Relaxed crystal structures

RbInAs (P21/c), relaxed in r2SCAN+rVV10:
{"group": "P2_1/c", "cell": {"a": 8.258, "b": 6.043, "c": 7.861, "beta": 94.62}, "sites": [["Rb", "4e", 0.1411, 0.0299, 0.2432], ["In", "4e", 0.4639, 0.7076, 0.0733], ["As", "4e", 0.3017, 0.5285, 0.3385]]}

Cs2InAsTe (Pbcm), relaxed in r2SCAN+rVV10:
{"group": "Pbcm", "cell": {"a": 7.825, "b": 15.04, "c": 7.175}, "sites": [["In", "4c", 0.3196, 0.25, 0], ["As", "4d", 0.469, 0.348, 0.25], ["Te", "4d", 0.1023, 0.1408, 0.25], ["Cs", "4d", 0.3886, 0.5882, 0.25], ["Cs", "4d", 0.059, 0.8822, 0.25]]}

RbInAsTe (Cmcm), relaxed in r2SCAN+rVV10:
{"group": "Cmcm", "cell": {"a": 18.664, "b": 8.654, "c": 7.434}, "sites": [["Rb", "8e", 0.3547, 0, 0], ["In", "8e", 0.119, 0, 0], ["As", "8g", 0.066, 0.1898, 0.25], ["Te", "8g", 0.2053, 0.8298, 0.25]]}

Rb2InAsTe (Pbcm), relaxed in r2SCAN+rVV10:
{"group": "Pbcm", "cell": {"a": 7.524, "b": 14.453, "c": 7.108}, "sites": [["In", "4c", 0.3066, 0.25, 0], ["As", "4d", 0.4633, 0.3527, 0.25], ["Te", "4d", 0.0793, 0.137, 0.25], ["Rb", "4d", 0.4032, 0.5911, 0.25], ["Rb", "4d", 0.0664, 0.8815, 0.25]]}

CsInAs (Immm), relaxed in r2SCAN+rVV10:
{"group": "Immm", "cell": {"a": 4.225, "b": 10.278, "c": 10.511}, "sites": [["Cs", "4i", 0, 0, 0.1977], ["In", "4g", 0, 0.3615, 0], ["As", "4h", 0, 0.2813, 0.5]]}

Cs2InAsTe (Pmna), relaxed in r2SCAN+rVV10:
{"group": "Pmna", "cell": {"a": 7.221, "b": 7.684, "c": 15.244}, "sites": [["In", "4g", 0.25, 0.041, 0.25], ["As", "4h", 0, 0.2005, 0.3458], ["Te", "4h", 0, 0.814, 0.1499], ["Cs", "4h", 0, 0.3227, 0.1005], ["Cs", "4h", 0, 0.7187, 0.4059]]}

Cs4MgIn2As4 (Pccm), relaxed in r2SCAN:
{"group": "Pccm", "cell": {"a": 14.403, "b": 8.531, "c": 6.747}, "sites": [["Mg", "2e", 0, 0, 0.25], ["In", "4i", 0.2285, 0, 0.25], ["As", "4q", 0.1106, 0.1717, 0], ["As", "4q", 0.3304, 0.8313, 0], ["Cs", "4q", 0.1226, 0.6261, 0], ["Cs", "4q", 0.4098, 0.2501, 0]]}

Cs2K2MgIn2As4 (Pccm), relaxed in r2SCAN:
{"group": "Pccm", "cell": {"a": 14.24, "b": 7.761, "c": 6.733}, "sites": [["Mg", "2e", 0, 0, 0.25], ["In", "4i", 0.228, 0, 0.25], ["As", "4q", 0.1085, 0.191, 0], ["As", "4q", 0.3269, 0.8089, 0], ["K", "4q", 0.1214, 0.6288, 0], ["Cs", "4q", 0.4042, 0.2815, 0]]}

Cs2K2MgIn2As4 (Pccm), relaxed in r2SCAN+rVV10:
{"group": "Pccm", "cell": {"a": 14.083, "b": 7.662, "c": 6.692}, "sites": [["Mg", "2e", 0, 0, 0.25], ["In", "4i", 0.2302, 0, 0.25], ["As", "4q", 0.1095, 0.1929, 0], ["As", "4q", 0.3297, 0.8059, 0], ["K", "4q", 0.1214, 0.629, 0], ["Cs", "4q", 0.4049, 0.2878, 0]]}

Cs2K2ZnIn2As4 (Pccm), relaxed in r2SCAN:
{"group": "Pccm", "cell": {"a": 14.064, "b": 7.742, "c": 6.662}, "sites": [["Zn", "2e", 0, 0, 0.25], ["In", "4i", 0.2233, 0, 0.25], ["As", "4q", 0.101, 0.1891, 0], ["As", "4q", 0.324, 0.8069, 0], ["K", "4q", 0.1155, 0.6338, 0], ["Cs", "4q", 0.4023, 0.2833, 0]]}

Cs4CaIn2As4 (Pccm), relaxed in r2SCAN:
{"group": "Pccm", "cell": {"a": 14.733, "b": 8.364, "c": 7.005}, "sites": [["Ca", "2e", 0, 0, 0.25], ["In", "4i", 0.2388, 0, 0.25], ["As", "4q", 0.1261, 0.1715, 0], ["As", "4q", 0.3364, 0.8313, 0], ["Cs", "4q", 0.1327, 0.6213, 0], ["Cs", "4q", 0.4116, 0.2561, 0]]}

Cs2Rb2CaIn2As4 (Pccm), relaxed in r2SCAN+rVV10:
{"group": "Pccm", "cell": {"a": 14.529, "b": 7.829, "c": 6.957}, "sites": [["Ca", "2e", 0, 0, 0.25], ["In", "4i", 0.2414, 0, 0.25], ["As", "4q", 0.1263, 0.1819, 0], ["As", "4q", 0.3383, 0.8169, 0], ["Rb", "4q", 0.1332, 0.6226, 0], ["Cs", "4q", 0.4089, 0.2811, 0]]}

Cs2K2MgIn2As4 (C2/m), relaxed in r2SCAN+rVV10:
{"group": "C2/m", "cell": {"a": 16.743, "b": 6.659, "c": 14.319, "beta": 115.33}, "sites": [["Mg", "4g", 0, 0.2482, 0], ["In", "8j", 0.0037, 0.2504, 0.2282], ["As", "4i", 0.1007, 0, 0.1583], ["As", "4i", 0.9038, 0, 0.2745], ["As", "4i", 0.4046, 0, 0.0621], ["As", "4i", 0.6054, 0, 0.374], ["K", "4i", 0.8139, 0, 0.0155], ["K", "4i", 0.6874, 0, 0.1997], ["Cs", "4i", 0.1405, 0, 0.4828], ["Cs", "4i", 0.3606, 0, 0.3429]]}

Cs2K2MgIn2As4 (Pban), relaxed in r2SCAN+rVV10:
{"group": "Pban", "origin": 1, "cell": {"a": 13.013, "b": 6.666, "c": 15.973}, "sites": [["Mg", "4k", 0, 0, 0.2363], ["In", "8m", 0.2666, -0.0005, 0.2359], ["As", "8m", 0.1341, 0.2214, 0.3291], ["As", "8m", 0.1324, 0.7756, 0.1428], ["K", "8m", 0.1204, 0.2611, 0.0726], ["Cs", "8m", 0.1174, 0.7335, 0.4206]]}

Cs2K2MgIn2As4 (Pbcm), relaxed in r2SCAN+rVV10:
{"group": "Pbcm", "cell": {"a": 14.303, "b": 15.145, "c": 6.659}, "sites": [["Mg", "4c", 0.1268, 0.25, 0], ["In", "4c", 0.3519, 0.25, 0], ["In", "4c", 0.8985, 0.25, 0], ["As", "4d", 0.235, 0.3494, 0.25], ["As", "4d", 0.8016, 0.3489, 0.25], ["As", "4d", 0.0168, 0.1537, 0.25], ["As", "4d", 0.4466, 0.1476, 0.25], ["K", "4d", 0.0185, 0.4364, 0.25], ["K", "4d", 0.2332, 0.064, 0.25], ["Cs", "4d", 0.5356, 0.3894, 0.25], ["Cs", "4d", 0.7099, 0.1085, 0.25]]}
